Relaxed crystal structures

SrLaNiO4 (I4mm), relaxed in r2SCAN:
{"group": "I4mm", "cell": {"a": 3.825, "c": 12.354}, "sites": [["La", "2a", 0, 0, 0.362], ["Sr", "2a", 0, 0, 0.6412], ["Ni", "2a", 0, 0, 0.0054], ["O", "4b", 0, 0.5, -0.0035], ["O", "2a", 0, 0, 0.1689], ["O", "2a", 0, 0, 0.8407]]}

KNiO2 (Cmcm), relaxed in r2SCAN:
{"group": "Cmcm", "cell": {"a": 4.452, "b": 11.534, "c": 5.355}, "sites": [["K", "4c", 0, 0.304, 0.25], ["Ni", "4c", 0, 0.0019, 0.25], ["O", "8f", 0, 0.1043, -0.0037]]}

K2NiO2 (I4/mmm), relaxed in r2SCAN:
{"group": "I4/mmm", "cell": {"a": 3.926, "c": 12.744}, "sites": [["K", "4e", 0, 0, 0.3451], ["Ni", "2a", 0, 0, 0], ["O", "4e", 0, 0, 0.1323]]}

BaLaNiO4 (I4mm), relaxed in r2SCAN:
{"group": "I4mm", "cell": {"a": 3.904, "c": 12.66}, "sites": [["La", "2a", 0, 0, 0.364], ["Ba", "2a", 0, 0, 0.6436], ["Ni", "2a", 0, 0, 0.0019], ["O", "4b", 0, 0.5, -0.0103], ["O", "2a", 0, 0, 0.1698], ["O", "2a", 0, 0, 0.8464]]}

La2LuNiO6 (P21/c), relaxed in r2SCAN:
{"group": "P2_1/n", "cell": {"a": 5.68, "b": 5.827, "c": 7.837, "beta": 89.96}, "sites": [["La", "4e", 0.9881, 0.0476, 0.2503], ["Ni", "2b", 0.5, 0, 0], ["Lu", "2c", 0, 0.5, 0], ["O", "4e", 0.0869, 0.4747, 0.2691], ["O", "4e", 0.6953, 0.2919, 0.0498], ["O", "4e", 0.215, 0.1951, 0.9558]]}

La2LuAlO6 (P21/c), no spin, relaxed in r2SCAN:
{"group": "P2_1/n", "cell": {"a": 5.628, "b": 5.674, "c": 7.999, "beta": 90.52}, "sites": [["La", "4e", 0.9905, 0.0343, 0.251], ["Al", "2b", 0.5, 0, 0], ["Lu", "2c", 0, 0.5, 0], ["O", "4e", 0.087, 0.4782, 0.2661], ["O", "4e", 0.6954, 0.2738, 0.0475], ["O", "4e", 0.2301, 0.1981, 0.9541]]}

LaAlO3 (R-3c), no spin, relaxed in r2SCAN:
{"group": "R-3c", "cell": {"a": 5.368, "c": 13.11}, "sites": [["La", "6a", 0, 0, 0.25], ["Al", "6b", 0, 0, 0], ["O", "18e", 0.5296, 0, 0.25]]}

SrLaNiO4 (Cmcm), relaxed in r2SCAN:
{"group": "Cmcm", "cell": {"a": 5.399, "b": 12.334, "c": 5.416}, "sites": [["La", "4c", 0, 0.6146, 0.25], ["Sr", "4c", 0, 0.893, 0.25], ["Ni", "4c", 0, 0.2499, 0.25], ["O", "8d", 0.25, 0.25, 0], ["O", "4c", 0, 0.4183, 0.25], ["O", "4c", 0, 0.0915, 0.25]]}

LaNiO3 (R-3c), relaxed in r2SCAN+U:
{"group": "R-3c", "cell": {"a": 5.484, "c": 13.115}, "sites": [["La", "6a", 0, 0, 0.25], ["Ni", "6b", 0, 0, 0], ["O", "18e", 0.554, 0, 0.25]]}

RaNiO3 (P63/mmc), relaxed in r2SCAN:
{"group": "P6_3/mmc", "cell": {"a": 5.799, "c": 4.803}, "sites": [["Ra", "2d", "1/3", "2/3", 0.75], ["Ni", "2a", 0, 0, 0], ["O", "6h", 0.143, 0.286, 0.25]]}

LiNiO2 (P21/c), relaxed in r2SCAN:
{"group": "P2_1/c", "cell": {"a": 4.91, "b": 2.917, "c": 4.881, "beta": 107.47}, "sites": [["Ni", "2a", 0, 0, 0], ["Li", "2d", 0.5, 0.5, 0], ["O", "4e", 0.7771, 0.0523, 0.254]]}

LiLa2NiO5 (Ima2), relaxed in r2SCAN:
{"group": "Ima2", "cell": {"a": 15.777, "b": 5.455, "c": 5.36}, "sites": [["La", "8c", 0.1139, 0.0075, 0.495], ["Ni", "4a", 0, 0, -0.0028], ["Li", "4b", 0.25, 0.9224, 0.9421], ["O", "8c", 0.9908, 0.2538, 0.243], ["O", "8c", 0.1255, 0.0358, 0.0013], ["O", "4b", 0.25, 0.9117, 0.5773]]}

LiLa2NiO5 (Cmcm), relaxed in r2SCAN:
{"group": "Cmcm", "cell": {"a": 7.755, "b": 7.947, "c": 7.105}, "sites": [["Li", "4a", 0, 0, 0], ["La", "8g", 0.2455, 0.2507, 0.25], ["Ni", "4b", 0, 0.5, 0], ["O", "4c", 0, 0.5631, 0.25], ["O", "8e", 0.2535, 0, 0], ["O", "8f", 0, 0.236, 0.0399]]}

La2MgNiO6 (R-3), relaxed in r2SCAN:
{"group": "R-3", "cell": {"a": 5.474, "c": 13.175}, "sites": [["La", "6c", 0, 0, 0.2492], ["Ni", "3a", 0, 0, 0], ["Mg", "3b", 0, 0, 0.5], ["O", "18f", 0.2095, -0.1086, 0.0808]]}

SrLaNiO4 (Cmmm), relaxed in r2SCAN:
{"group": "Cmmm", "cell": {"a": 5.421, "b": 12.412, "c": 5.387}, "sites": [["Ni", "2a", 0, 0, 0], ["Ni", "2c", 0.5, 0, 0.5], ["La", "4i", 0, 0.3608, 0], ["Sr", "4j", 0, 0.139, 0.5], ["O", "4i", 0, 0.1699, 0], ["O", "4j", 0, 0.3428, 0.5], ["O", "8o", 0.2609, 0, 0.2485]]}

SrLaNiO4 (Cmmm), relaxed in r2SCAN+U:
{"group": "Cmmm", "cell": {"a": 5.438, "b": 12.441, "c": 5.398}, "sites": [["Ni", "2a", 0, 0, 0], ["Ni", "2c", 0.5, 0, 0.5], ["La", "4i", 0, 0.3607, 0], ["Sr", "4j", 0, 0.139, 0.5], ["O", "4i", 0, 0.171, 0], ["O", "4j", 0, 0.342, 0.5], ["O", "8o", 0.261, 0, 0.2481]]}
